Relaxed structures from a DFT study of an S vacancy near the interface of h-BN on monolayer MoS2

They can include metastable forms and reference structures, such as a clean host or a free molecule. Learned potentials proposed many of the starting structures, and made any amorphous part.

A periodic cell (B126Mo26N126S51, charge -3, net moment 1 μB), relaxed in HSE06+D3(BJ):
329
Lattice="11.4384 0 0 0 19.8119 0 0 0 16.3476" pbc="T T T"
S 9.431 1.215 1.545
S 6.776 10.298 1.548
S 0.627 11.819 1.544
S 8.981 12.593 1.539
S 5.897 13.359 1.537
S 2.822 14.124 1.537
S 11.185 14.891 1.536
S 8.102 15.663 1.534
S 5.018 16.433 1.534
S 1.943 17.196 1.535
S 10.305 17.963 1.536
S 7.22 18.735 1.535
S 4.132 19.505 1.539
S 1.065 0.45 1.552
S 6.332 1.977 1.553
S 3.239 2.795 1.582
S 0.235 3.536 1.584
S 8.547 4.252 1.562
S 5.399 5.018 1.587
S 10.817 6.5 1.589
S 7.672 7.27 1.566
S 4.538 7.974 1.587
S 1.526 8.716 1.586
S 9.871 9.543 1.56
S 3.699 11.055 1.553
Mo 7.662 0.697 3.068
Mo 4.572 1.459 3.084
Mo 1.502 2.213 3.102
Mo 9.872 2.978 3.09
Mo 6.782 3.742 3.094
Mo 8.999 6.017 3.101
Mo 5.913 6.771 3.109
Mo 11.187 8.289 3.109
Mo 8.107 9.052 3.087
Mo 5.024 9.797 3.089
Mo 1.941 10.557 3.087
Mo 10.301 11.331 3.075
Mo 7.219 12.088 3.066
Mo 4.14 12.85 3.065
Mo 1.063 13.613 3.062
Mo 9.421 14.383 3.059
Mo 6.339 15.152 3.057
Mo 3.26 15.917 3.058
Mo 0.185 16.683 3.059
Mo 8.541 17.454 3.058
Mo 5.457 18.222 3.059
Mo 2.38 18.976 3.068
Mo 10.742 19.739 3.07
Mo 3.703 4.496 3.185
Mo 0.635 5.254 3.187
Mo 2.828 7.522 3.187
S 1.059 0.417 4.607
S 9.42 1.193 4.602
S 6.341 1.955 4.603
S 8.548 4.237 4.617
S 7.679 7.284 4.629
S 9.858 9.572 4.62
S 6.782 10.324 4.609
S 3.703 11.08 4.602
S 0.624 11.845 4.6
S 8.977 12.608 4.593
S 5.898 13.37 4.587
S 2.821 14.132 4.585
S 11.183 14.895 4.582
S 8.1 15.665 4.58
S 5.019 16.431 4.581
S 1.943 17.186 4.587
S 10.301 17.952 4.587
S 7.219 18.724 4.586
S 4.139 19.48 4.596
S 3.259 2.689 4.655
S 0.175 3.452 4.657
S 5.493 5 4.66
S 2.389 5.754 4.692
S 10.731 6.533 4.665
S 4.613 8.045 4.66
S 1.492 8.817 4.66
B 5.11 0.174 7.898
N 8.923 0.173 7.92
B 2.66 0.647 7.891
N 6.472 0.645 7.907
B 0.209 1.119 7.901
N 4.022 1.118 7.907
N 1.571 1.59 7.921
B 9.196 1.589 7.893
B 6.744 2.062 7.89
N 10.558 2.061 7.914
B 4.293 2.535 7.929
N 8.107 2.533 7.891
N 5.655 3.006 7.923
B 10.832 3.477 7.935
B 8.38 3.949 7.898
B 5.927 4.421 7.934
N 9.742 4.42 7.934
N 7.289 4.892 7.922
B 10.015 5.835 7.947
B 7.562 6.306 7.919
N 8.925 6.777 7.931
N 6.471 7.25 7.941
B 9.197 8.192 7.912
B 6.744 8.664 7.908
N 10.559 8.663 7.94
B 4.293 9.134 7.942
N 8.107 9.136 7.897
B 1.842 9.605 7.94
N 5.655 9.607 7.917
N 3.204 10.078 7.93
B 10.83 10.078 7.909
N 0.753 10.55 7.915
B 8.379 10.551 7.893
B 5.928 11.022 7.897
N 9.741 11.024 7.903
B 3.477 11.493 7.884
N 7.29 11.496 7.909
B 1.025 11.965 7.882
N 4.839 11.966 7.897
N 2.387 12.438 7.875
B 10.013 12.439 7.911
B 7.563 12.91 7.933
N 11.374 12.911 7.903
B 5.112 13.381 7.905
B 2.66 13.853 7.87
B 0.207 14.326 7.902
N 4.023 14.325 7.898
N 1.57 14.797 7.885
B 4.295 15.74 7.906
B 1.842 16.212 7.881
N 3.205 16.683 7.891
B 10.829 16.684 7.935
N 0.752 17.156 7.903
B 5.928 17.626 7.941
B 3.477 18.099 7.884
B 1.025 18.571 7.885
N 4.839 18.57 7.912
N 2.387 19.043 7.879
B 10.012 19.042 7.921
B 7.561 19.513 7.922
N 11.373 19.514 7.903
B 1.844 3.006 7.962
N 3.205 3.477 7.989
N 0.755 3.948 7.995
B 3.476 4.893 8.014
B 1.027 5.363 8.019
N 4.838 5.364 7.999
N 11.376 6.305 8.008
B 5.11 6.778 7.976
B 2.659 7.248 8.024
B 0.209 7.72 7.98
N 4.02 7.721 8.006
N 1.57 8.192 8.008
N 8.924 13.383 7.953
N 6.473 13.854 7.953
B 9.195 14.797 7.966
B 6.746 15.268 7.968
N 10.557 15.27 7.953
N 8.106 15.74 7.999
N 5.656 16.211 7.958
B 8.378 17.155 7.976
N 9.739 17.627 7.964
N 7.289 18.098 7.968
N 2.388 5.835 8.064
N 7.563 12.911 11.249
N 5.112 13.383 11.248
B 8.925 13.383 11.248
N 2.661 13.855 11.246
B 6.474 13.855 11.246
N 0.21 14.326 11.245
B 4.023 14.326 11.245
B 1.572 14.798 11.245
N 9.197 14.798 11.243
N 6.746 15.27 11.242
B 10.559 15.27 11.243
N 4.295 15.742 11.243
B 8.108 15.742 11.242
N 1.844 16.213 11.243
B 5.657 16.213 11.243
B 3.206 16.685 11.244
N 10.832 16.685 11.243
B 0.755 17.157 11.245
N 8.38 17.157 11.243
N 5.929 17.629 11.244
B 9.742 17.629 11.245
N 3.478 18.1 11.246
B 7.291 18.101 11.245
N 1.027 18.572 11.248
B 4.84 18.572 11.248
N 10.014 19.044 11.249
N 5.112 0.175 11.254
B 8.925 0.176 11.253
N 2.661 0.647 11.258
B 6.474 0.647 11.256
N 0.21 1.119 11.26
B 4.023 1.119 11.261
B 1.571 1.591 11.264
N 9.197 1.591 11.26
N 6.746 2.062 11.263
B 10.559 2.062 11.265
N 4.295 2.534 11.27
B 8.108 2.534 11.265
N 1.844 3.005 11.274
B 5.657 3.006 11.27
B 3.206 3.477 11.276
N 10.831 3.477 11.273
B 0.754 3.949 11.278
N 8.38 3.949 11.272
N 5.929 4.42 11.276
B 9.742 4.421 11.275
N 3.478 4.892 11.283
B 7.291 4.892 11.275
N 1.027 5.364 11.284
B 4.84 5.364 11.28
B 2.389 5.836 11.283
N 10.014 5.836 11.278
N 7.563 6.307 11.276
B 11.376 6.307 11.281
N 5.112 6.779 11.28
B 8.925 6.779 11.275
N 2.661 7.251 11.284
B 6.473 7.25 11.275
N 0.209 7.723 11.278
B 4.023 7.722 11.279
B 1.571 8.194 11.278
N 9.197 8.194 11.272
N 6.746 8.666 11.27
B 10.559 8.666 11.272
N 4.295 9.138 11.272
B 8.108 9.137 11.267
N 1.844 9.61 11.271
B 5.657 9.609 11.267
B 3.206 10.081 11.267
N 10.831 10.081 11.265
B 0.755 10.553 11.263
N 8.38 10.553 11.26
N 5.929 11.025 11.259
B 9.742 11.024 11.259
N 3.478 11.496 11.258
B 7.291 11.496 11.256
N 1.027 11.968 11.255
B 4.84 11.968 11.255
B 2.389 12.44 11.253
N 10.014 12.44 11.251
B 11.376 12.911 11.25
B 2.389 19.044 11.251
N 7.563 19.516 11.25
B 11.376 19.516 11.252
N 8.926 13.385 14.541
N 6.476 13.856 14.536
B 9.198 14.8 14.518
B 6.748 15.271 14.514
N 10.559 15.272 14.53
N 8.109 15.742 14.48
N 5.659 16.213 14.522
B 10.831 16.686 14.548
B 8.38 17.157 14.507
B 5.93 17.628 14.544
N 9.742 17.629 14.521
N 7.291 18.1 14.519
B 5.113 0.176 14.608
N 8.925 0.174 14.585
B 2.662 0.648 14.623
N 6.475 0.646 14.602
B 0.211 1.12 14.618
N 4.024 1.12 14.612
N 1.573 1.592 14.607
B 9.198 1.591 14.628
B 6.747 2.063 14.634
N 10.561 2.062 14.615
B 4.296 2.536 14.609
N 8.109 2.534 14.637
B 1.846 3.007 14.593
N 5.657 3.007 14.614
N 3.207 3.479 14.574
B 10.834 3.478 14.613
N 0.757 3.95 14.574
B 8.382 3.95 14.644
B 5.93 4.423 14.617
N 9.745 4.421 14.616
B 3.48 4.894 14.583
N 7.292 4.894 14.627
B 1.028 5.365 14.581
N 4.84 5.366 14.575
N 2.39 5.837 14.581
B 10.017 5.836 14.612
B 7.564 6.309 14.633
N 11.378 6.308 14.569
B 5.112 6.78 14.592
N 8.927 6.78 14.622
B 2.662 7.252 14.575
N 6.474 7.252 14.612
B 0.212 7.722 14.585
N 4.023 7.723 14.565
N 1.572 8.194 14.561
B 9.199 8.194 14.631
B 6.747 8.666 14.631
N 10.561 8.666 14.604
B 4.295 9.137 14.601
N 8.109 9.139 14.636
B 1.844 9.608 14.599
N 5.657 9.61 14.614
N 3.206 10.081 14.599
B 10.832 10.081 14.62
N 0.755 10.553 14.608
B 8.381 10.554 14.628
B 5.93 11.025 14.619
N 9.743 11.026 14.614
B 3.479 11.496 14.627
N 7.292 11.498 14.603
B 1.027 11.968 14.626
N 4.841 11.969 14.609
N 2.389 12.441 14.626
B 10.015 12.441 14.593
B 7.565 12.913 14.565
N 11.376 12.914 14.596
B 5.114 13.384 14.588
B 2.662 13.856 14.621
B 0.21 14.328 14.586
N 4.025 14.327 14.588
N 1.572 14.8 14.6
B 4.297 15.742 14.576
B 1.844 16.214 14.602
N 3.207 16.685 14.593
N 0.754 17.157 14.581
B 3.479 18.101 14.607
B 1.027 18.573 14.609
N 4.841 18.571 14.581
N 2.39 19.044 14.62
B 10.014 19.044 14.576
B 7.564 19.515 14.577
N 11.376 19.515 14.599

A periodic cell (B126Mo26N126S51, charge +2), relaxed in HSE06+D3(BJ):
329
Lattice="11.4384 0 0 0 19.8119 0 0 0 16.3476" pbc="T T T"
S 3.494 3.839 1.542
S 0.378 4.605 1.54
S 5.648 6.076 1.541
S 2.589 6.861 1.536
S 10.954 7.589 1.534
S 4.76 9.153 1.536
S 1.742 9.902 1.534
S 7.434 0.012 1.572
S 4.358 0.779 1.573
S 1.273 1.543 1.564
S 9.627 2.302 1.573
S 6.551 3.058 1.578
S 8.741 5.332 1.575
S 7.862 8.372 1.561
S 10.079 10.662 1.556
S 6.983 11.432 1.563
S 3.911 12.196 1.569
S 0.844 12.953 1.566
S 9.195 13.722 1.561
S 6.111 14.486 1.564
S 3.036 15.245 1.566
S 11.395 16.006 1.564
S 8.314 16.772 1.566
S 5.235 17.535 1.568
S 2.155 18.296 1.566
S 10.51 19.06 1.566
Mo 2.592 0.269 3.095
Mo 10.952 1.032 3.095
Mo 7.869 1.792 3.107
Mo 4.787 2.558 3.108
Mo 1.717 3.344 3.073
Mo 10.074 4.076 3.104
Mo 6.982 4.838 3.108
Mo 3.885 5.617 3.062
Mo 0.859 6.363 3.057
Mo 9.19 7.113 3.094
Mo 6.077 7.866 3.071
Mo 3.021 8.608 3.057
Mo 11.412 9.375 3.065
Mo 8.31 10.156 3.083
Mo 5.225 10.917 3.097
Mo 2.153 11.675 3.099
Mo 10.515 12.443 3.087
Mo 7.431 13.211 3.091
Mo 4.352 13.972 3.098
Mo 1.276 14.734 3.096
Mo 9.634 15.498 3.093
Mo 6.553 16.262 3.096
Mo 3.473 17.024 3.098
Mo 0.392 17.787 3.095
Mo 8.753 18.55 3.099
Mo 5.674 19.314 3.102
S 7.434 0.004 4.633
S 4.347 0.772 4.628
S 1.277 1.555 4.616
S 9.639 2.296 4.63
S 6.549 3.059 4.633
S 3.447 3.882 4.602
S 0.438 4.624 4.6
S 8.748 5.346 4.625
S 5.605 6.123 4.601
S 11.008 7.612 4.593
S 7.853 8.382 4.607
S 4.746 9.101 4.595
S 1.723 9.842 4.594
S 10.085 10.652 4.605
S 6.995 11.428 4.617
S 3.911 12.193 4.623
S 0.831 12.95 4.62
S 9.196 13.716 4.62
S 6.117 14.482 4.626
S 3.032 15.244 4.628
S 11.392 16.007 4.625
S 8.316 16.767 4.627
S 5.235 17.528 4.629
S 2.151 18.296 4.626
S 10.514 19.059 4.626
N 7.227 4.554 7.85
N 4.776 5.025 7.849
N 2.325 5.497 7.827
N 11.312 5.97 7.844
B 2.597 6.913 7.823
N 3.959 7.385 7.824
N 1.507 7.857 7.823
N 3.143 9.744 7.847
N 6.409 0.309 7.922
B 9.134 1.251 7.898
B 6.681 1.723 7.904
N 10.496 1.723 7.909
B 4.231 2.195 7.941
N 8.044 2.195 7.87
B 1.78 2.665 7.933
N 5.592 2.667 7.903
N 3.141 3.138 7.913
B 10.768 3.138 7.888
N 0.691 3.61 7.884
B 8.316 3.61 7.862
B 5.865 4.081 7.872
N 9.678 4.082 7.853
B 3.414 4.553 7.867
B 0.963 5.025 7.854
B 9.95 5.498 7.864
B 7.5 5.97 7.872
B 5.049 6.441 7.851
N 8.861 6.442 7.878
N 6.411 6.914 7.871
B 0.145 7.386 7.858
B 9.133 7.858 7.918
B 6.684 8.329 7.917
N 10.495 8.329 7.897
B 4.232 8.8 7.861
B 1.78 9.273 7.851
N 5.594 9.271 7.904
B 10.766 9.745 7.92
N 0.69 10.216 7.877
B 5.867 10.687 7.935
B 3.415 11.16 7.874
B 0.962 11.631 7.886
N 4.777 11.63 7.901
N 2.325 12.102 7.861
N 11.311 12.574 7.906
B 5.049 13.045 7.906
B 2.597 13.518 7.873
N 6.41 13.516 7.925
B 0.146 13.989 7.898
N 3.96 13.989 7.875
N 1.508 14.461 7.874
B 9.133 14.46 7.922
B 6.682 14.932 7.912
N 10.495 14.932 7.901
B 4.231 15.405 7.9
N 8.044 15.403 7.902
B 1.781 15.877 7.908
N 5.593 15.876 7.9
N 3.142 16.349 7.916
B 10.768 16.348 7.91
N 0.692 16.82 7.922
B 8.317 16.819 7.9
B 5.865 17.292 7.92
N 9.679 17.291 7.9
N 7.227 17.763 7.9
B 9.952 18.706 7.92
B 7.499 19.178 7.91
N 8.862 19.649 7.901
B 2.597 0.309 7.993
B 0.147 0.78 7.955
N 3.958 0.781 7.98
N 1.508 1.252 7.977
N 8.044 8.8 7.951
B 8.316 10.215 7.975
N 9.678 10.687 7.965
N 7.227 11.158 7.972
B 9.95 12.102 7.95
B 7.499 12.573 7.959
N 8.861 13.044 7.951
B 3.414 17.764 7.959
B 0.964 18.235 7.961
N 4.776 18.235 7.951
N 2.325 18.707 7.985
N 11.313 19.178 7.952
B 5.048 19.65 7.96
N 1.78 2.668 11.25
B 3.142 3.139 11.248
N 10.768 3.139 11.25
B 0.691 3.611 11.246
N 8.317 3.611 11.25
N 5.866 4.083 11.246
B 9.678 4.082 11.247
N 3.415 4.554 11.239
B 7.227 4.554 11.245
N 0.963 5.026 11.237
B 4.776 5.026 11.24
B 2.325 5.498 11.236
N 9.951 5.498 11.241
N 7.5 5.969 11.241
B 11.313 5.969 11.238
N 5.049 6.441 11.235
B 8.861 6.441 11.241
N 2.598 6.913 11.231
B 6.41 6.913 11.239
N 0.147 7.384 11.235
B 3.959 7.385 11.234
B 1.508 7.856 11.234
N 9.134 7.856 11.24
N 6.683 8.328 11.24
B 10.495 8.328 11.24
N 4.231 8.8 11.236
B 8.044 8.8 11.243
N 1.78 9.271 11.237
B 5.593 9.272 11.242
B 3.142 9.743 11.24
N 10.768 9.743 11.243
B 0.691 10.215 11.243
N 8.317 10.215 11.248
N 5.865 10.687 11.248
B 9.678 10.687 11.25
N 3.414 11.158 11.247
N 2.597 0.309 11.263
B 6.41 0.308 11.264
N 0.146 0.781 11.261
B 3.959 0.78 11.261
B 1.508 1.252 11.258
N 9.134 1.252 11.261
N 6.683 1.724 11.258
B 10.495 1.724 11.258
N 4.232 2.196 11.253
B 8.044 2.195 11.257
B 5.593 2.667 11.253
B 7.227 11.159 11.252
N 0.963 11.63 11.25
B 4.776 11.63 11.252
B 2.325 12.102 11.252
N 9.951 12.102 11.256
N 7.5 12.574 11.259
B 11.312 12.574 11.257
N 5.048 13.045 11.259
B 8.861 13.045 11.261
N 2.597 13.517 11.26
B 6.41 13.517 11.262
N 0.146 13.989 11.263
B 3.959 13.989 11.262
B 1.508 14.46 11.264
N 9.134 14.46 11.266
N 6.683 14.932 11.267
B 10.495 14.932 11.267
N 4.232 15.403 11.267
B 8.044 15.404 11.268
N 1.78 15.875 11.268
B 5.593 15.875 11.269
B 3.142 16.347 11.268
N 10.768 16.347 11.269
B 0.691 16.819 11.269
N 8.317 16.819 11.27
N 5.866 17.29 11.27
B 9.678 17.29 11.27
N 3.414 17.762 11.269
B 7.227 17.762 11.27
N 0.963 18.234 11.268
B 4.776 18.234 11.268
B 2.325 18.705 11.267
N 9.95 18.706 11.268
N 7.5 19.177 11.268
B 11.312 19.177 11.267
N 5.049 19.649 11.265
B 8.861 19.649 11.266
B 2.597 0.308 14.536
N 3.958 0.78 14.548
N 1.508 1.251 14.544
N 8.044 8.799 14.541
B 8.316 10.215 14.527
N 9.678 10.686 14.539
N 7.227 11.157 14.539
N 6.409 0.308 14.615
B 0.147 0.779 14.573
B 9.134 1.251 14.633
B 6.681 1.723 14.623
N 10.496 1.722 14.614
B 4.23 2.194 14.568
B 1.78 2.665 14.561
N 5.591 2.666 14.612
N 3.141 3.137 14.569
B 10.768 3.137 14.616
N 0.691 3.609 14.598
B 8.316 3.61 14.65
B 5.864 4.081 14.624
N 9.678 4.082 14.65
B 3.413 4.552 14.596
B 0.963 5.024 14.607
N 4.775 5.025 14.62
N 2.324 5.496 14.613
B 9.95 5.497 14.624
B 7.499 5.969 14.618
N 11.312 5.969 14.62
B 5.048 6.44 14.609
N 8.861 6.442 14.613
B 2.597 6.912 14.615
N 6.411 6.913 14.602
B 0.145 7.385 14.599
N 3.959 7.384 14.615
N 1.507 7.856 14.615
B 9.133 7.857 14.567
B 6.683 8.328 14.563
N 10.495 8.328 14.573
B 4.232 8.799 14.597
B 1.78 9.271 14.607
N 5.594 9.27 14.57
N 3.142 9.742 14.618
B 10.767 9.743 14.561
N 0.69 10.214 14.598
B 5.866 10.686 14.563
B 3.415 11.158 14.62
B 0.962 11.63 14.614
N 4.777 11.628 14.606
N 2.325 12.1 14.647
B 9.95 12.101 14.566
B 7.499 12.572 14.565
N 11.311 12.572 14.611
B 5.049 13.044 14.618
N 8.86 13.043 14.576
N 6.41 13.515 14.607
B 0.145 13.988 14.631
B 9.133 14.459 14.614
B 6.682 14.931 14.627
N 10.495 14.931 14.636
B 4.231 15.404 14.637
N 8.044 15.402 14.638
B 1.781 15.876 14.629
N 5.593 15.875 14.64
N 3.142 16.348 14.624
B 10.768 16.346 14.631
N 0.692 16.819 14.618
B 8.316 16.818 14.643
B 5.865 17.291 14.623
N 9.679 17.29 14.643
B 3.414 17.762 14.581
N 7.227 17.762 14.644
B 0.964 18.233 14.578
N 4.776 18.234 14.591
N 2.325 18.705 14.552
B 9.952 18.705 14.621
B 7.499 19.177 14.632
N 11.313 19.176 14.586
B 5.047 19.649 14.577
N 8.862 19.648 14.64
N 8.044 2.195 14.655
N 7.227 4.554 14.651
B 2.597 13.516 14.651
N 3.959 13.987 14.655
N 1.508 14.46 14.657

A periodic cell (B126Mo26N126S51, charge -1, net moment 1 μB), relaxed in HSE06+D3(BJ):
329
Lattice="11.4384 0 0 0 19.8119 0 0 0 16.3476" pbc="T T T"
S 3.569 3.48 1.52
S 0.483 4.245 1.518
S 8.85 5.014 1.545
S 5.794 5.772 1.496
S 2.686 6.526 1.49
S 11.024 7.307 1.492
S 7.964 8.066 1.535
S 4.859 8.823 1.526
S 1.823 9.574 1.528
S 10.16 10.354 1.546
S 4.444 0.439 1.571
S 1.363 1.201 1.566
S 9.722 1.967 1.563
S 6.648 2.728 1.56
S 7.067 11.108 1.561
S 3.995 11.867 1.571
S 0.927 12.626 1.569
S 9.276 13.396 1.573
S 6.194 14.158 1.579
S 3.118 14.915 1.58
S 0.041 15.675 1.581
S 8.398 16.444 1.581
S 5.319 17.205 1.583
S 2.24 17.961 1.579
S 10.598 18.726 1.578
S 7.521 19.492 1.578
Mo 4.036 5.303 2.99
Mo 0.919 6.074 2.988
Mo 3.109 8.253 3.031
Mo 11.042 0.701 3.101
Mo 7.966 1.467 3.1
Mo 4.884 2.234 3.085
Mo 1.811 3.004 3.074
Mo 10.171 3.759 3.078
Mo 7.085 4.519 3.075
Mo 9.291 6.798 3.065
Mo 6.192 7.549 3.053
Mo 0.054 9.063 3.054
Mo 8.4 9.834 3.078
Mo 5.306 10.583 3.09
Mo 2.243 11.339 3.093
Mo 10.601 12.118 3.094
Mo 7.514 12.878 3.104
Mo 4.435 13.64 3.11
Mo 1.36 14.399 3.11
Mo 9.718 15.169 3.111
Mo 6.637 15.933 3.113
Mo 3.558 16.693 3.114
Mo 0.48 17.455 3.112
Mo 8.839 18.223 3.111
Mo 5.759 18.988 3.11
Mo 2.682 19.748 3.104
S 4.44 0.465 4.633
S 1.368 1.232 4.622
S 9.73 1.991 4.627
S 6.641 2.751 4.618
S 3.562 3.584 4.58
S 0.53 4.334 4.577
S 8.847 5.031 4.607
S 5.719 5.806 4.592
S 11.098 7.297 4.588
S 7.957 8.05 4.596
S 4.835 8.748 4.594
S 1.812 9.492 4.595
S 10.172 10.321 4.604
S 7.072 11.082 4.623
S 3.993 11.846 4.632
S 0.923 12.604 4.632
S 9.28 13.381 4.634
S 6.197 14.148 4.641
S 3.116 14.91 4.644
S 0.041 15.673 4.643
S 8.4 16.443 4.644
S 5.319 17.208 4.644
S 2.24 17.97 4.642
S 10.6 18.736 4.64
S 7.521 19.504 4.638
B 2.567 7.012 7.844
N 1.477 7.956 7.847
N 6.379 0.409 7.917
B 9.105 1.353 7.924
B 6.652 1.825 7.907
N 8.014 2.295 7.902
N 5.562 2.768 7.919
B 10.738 3.239 7.938
B 8.287 3.711 7.886
B 5.835 4.183 7.886
N 9.649 4.181 7.9
B 3.384 4.653 7.896
N 7.197 4.654 7.869
B 0.933 5.125 7.89
N 4.745 5.125 7.882
N 2.294 5.597 7.862
B 9.921 5.597 7.879
B 7.47 6.07 7.867
N 11.282 6.069 7.878
B 5.018 6.541 7.862
N 8.831 6.542 7.875
N 6.38 7.014 7.875
B 0.115 7.484 7.861
N 3.929 7.484 7.852
B 9.103 7.957 7.896
B 6.653 8.429 7.91
N 10.464 8.429 7.889
B 4.202 8.899 7.88
N 8.014 8.901 7.936
B 1.75 9.372 7.861
N 5.564 9.372 7.928
N 3.113 9.844 7.881
B 10.736 9.844 7.91
N 0.66 10.316 7.89
B 3.385 11.258 7.914
B 0.932 11.73 7.905
N 2.295 12.201 7.908
N 11.281 12.674 7.936
B 2.567 13.616 7.911
B 0.115 14.088 7.921
N 3.929 14.087 7.935
N 1.477 14.56 7.902
N 10.464 15.031 7.935
B 4.201 15.503 7.926
B 1.75 15.976 7.909
N 5.563 15.974 7.937
N 3.112 16.447 7.916
B 10.737 16.447 7.922
N 0.661 16.919 7.922
B 8.286 16.918 7.923
B 5.834 17.39 7.919
N 9.648 17.39 7.922
B 3.384 17.863 7.937
N 7.197 17.862 7.911
N 4.745 18.335 7.933
B 9.922 18.806 7.931
B 7.469 19.278 7.906
N 8.832 19.749 7.92
B 5.017 19.751 7.939
B 2.567 0.41 7.989
B 0.117 0.881 7.981
N 3.928 0.882 7.978
N 1.478 1.353 8.009
N 10.466 1.823 7.963
B 4.2 2.297 7.953
B 1.75 2.768 7.975
N 3.111 3.239 7.958
N 0.661 3.71 7.95
B 8.286 10.315 7.973
B 5.836 10.786 7.97
N 9.647 10.787 7.966
N 7.197 11.258 8.01
N 4.747 11.729 7.965
B 9.919 12.201 7.969
B 7.469 12.672 8.009
B 5.019 13.144 7.968
N 8.83 13.145 8.001
N 6.38 13.616 8
B 9.102 14.559 7.965
B 6.652 15.03 7.964
N 8.013 15.502 7.957
B 0.934 18.335 7.952
N 2.295 18.807 7.971
N 11.283 19.278 7.966
N 4.204 2.295 11.249
N 1.753 2.767 11.244
B 5.565 2.767 11.247
B 3.114 3.239 11.241
N 10.74 3.239 11.243
B 0.663 3.711 11.239
N 8.289 3.71 11.243
N 5.838 4.182 11.239
B 9.651 4.182 11.24
N 3.387 4.654 11.232
B 7.199 4.654 11.239
N 0.936 5.126 11.231
B 4.748 5.126 11.233
B 2.297 5.597 11.23
N 9.923 5.597 11.234
N 7.472 6.069 11.235
B 11.285 6.069 11.231
N 5.021 6.541 11.231
B 8.834 6.54 11.235
N 2.57 7.013 11.227
B 6.383 7.012 11.234
N 0.119 7.484 11.232
B 3.931 7.484 11.231
B 1.48 7.956 11.232
N 9.106 7.956 11.237
N 6.655 8.427 11.238
B 10.468 8.427 11.237
N 4.204 8.899 11.237
B 8.017 8.899 11.241
N 1.753 9.371 11.239
B 5.565 9.371 11.242
B 3.114 9.842 11.243
N 10.74 9.842 11.245
B 0.663 10.314 11.247
N 8.289 10.314 11.249
N 2.57 0.408 11.262
B 6.383 0.408 11.264
N 0.118 0.88 11.26
B 3.932 0.88 11.259
B 1.48 1.352 11.255
N 9.106 1.352 11.258
N 6.655 1.823 11.255
B 10.468 1.824 11.254
B 8.017 2.295 11.252
N 5.838 10.786 11.252
B 9.651 10.786 11.252
N 3.386 11.258 11.254
B 7.2 11.258 11.255
N 0.936 11.729 11.257
B 4.748 11.729 11.258
B 2.297 12.201 11.26
N 9.923 12.201 11.261
N 7.472 12.673 11.265
B 11.285 12.673 11.263
N 5.021 13.145 11.267
B 8.834 13.145 11.267
N 2.57 13.616 11.269
B 6.383 13.616 11.269
N 0.119 14.088 11.271
B 3.932 14.088 11.271
B 1.48 14.56 11.273
N 9.106 14.56 11.273
N 6.655 15.032 11.275
B 10.468 15.032 11.274
N 4.204 15.503 11.276
B 8.017 15.503 11.276
N 1.753 15.975 11.276
B 5.566 15.975 11.276
B 3.115 16.447 11.276
N 10.74 16.447 11.277
B 0.663 16.919 11.276
N 8.289 16.919 11.277
N 5.838 17.39 11.276
B 9.651 17.39 11.276
N 3.387 17.862 11.275
B 7.2 17.862 11.275
N 0.936 18.333 11.273
B 4.749 18.334 11.273
B 2.298 18.805 11.27
N 9.923 18.805 11.272
N 7.472 19.277 11.27
B 11.285 19.277 11.268
N 5.021 19.748 11.266
B 8.834 19.749 11.267
B 2.571 0.409 14.544
B 0.121 0.88 14.546
N 3.932 0.88 14.55
N 1.482 1.351 14.507
B 4.204 2.296 14.545
B 1.754 2.766 14.503
N 3.115 3.238 14.506
B 10.742 3.238 14.547
N 0.664 3.708 14.507
B 3.387 4.652 14.541
B 0.937 5.123 14.542
N 2.298 5.595 14.543
N 8.018 8.9 14.541
N 5.568 9.371 14.545
B 8.29 10.314 14.523
B 5.84 10.785 14.534
N 9.651 10.787 14.534
N 7.201 11.258 14.505
B 7.473 12.672 14.528
N 8.834 13.144 14.54
N 6.383 0.409 14.622
B 9.108 1.352 14.601
B 6.655 1.824 14.61
N 10.47 1.822 14.552
N 8.018 2.294 14.61
N 5.565 2.767 14.58
B 8.291 3.71 14.605
B 5.838 4.182 14.591
N 9.653 4.18 14.58
N 7.2 4.653 14.61
N 4.748 5.125 14.571
B 9.925 5.596 14.586
B 7.473 6.069 14.601
N 11.286 6.067 14.569
B 5.022 6.54 14.584
N 8.835 6.54 14.595
B 2.571 7.01 14.584
N 6.384 7.013 14.584
B 0.119 7.483 14.587
N 3.933 7.483 14.582
N 1.481 7.955 14.595
B 9.107 7.956 14.573
B 6.657 8.428 14.558
N 10.468 8.428 14.573
B 4.206 8.898 14.579
B 1.754 9.37 14.604
N 3.116 9.842 14.592
B 10.74 9.843 14.571
N 0.664 10.314 14.595
B 3.389 11.256 14.593
B 0.936 11.728 14.608
N 4.751 11.728 14.557
N 2.299 12.2 14.617
B 9.923 12.2 14.556
N 11.284 12.672 14.596
B 5.022 13.143 14.575
B 2.571 13.614 14.633
N 6.383 13.615 14.55
B 0.119 14.087 14.626
N 3.933 14.086 14.617
B 9.106 14.558 14.589
B 6.655 15.029 14.595
N 10.467 15.03 14.621
B 4.205 15.502 14.633
N 8.017 15.501 14.603
B 1.754 15.974 14.649
N 5.566 15.973 14.625
N 3.116 16.446 14.645
B 10.741 16.446 14.637
N 0.664 16.918 14.638
B 8.29 16.917 14.637
B 5.838 17.389 14.64
N 9.652 17.389 14.637
B 3.387 17.862 14.62
N 7.2 17.861 14.647
B 0.937 18.334 14.603
N 4.749 18.334 14.623
N 2.299 18.806 14.582
B 9.925 18.805 14.621
B 7.473 19.277 14.641
N 11.287 19.277 14.582
B 5.021 19.75 14.603
N 8.836 19.748 14.625
N 1.481 14.559 14.65
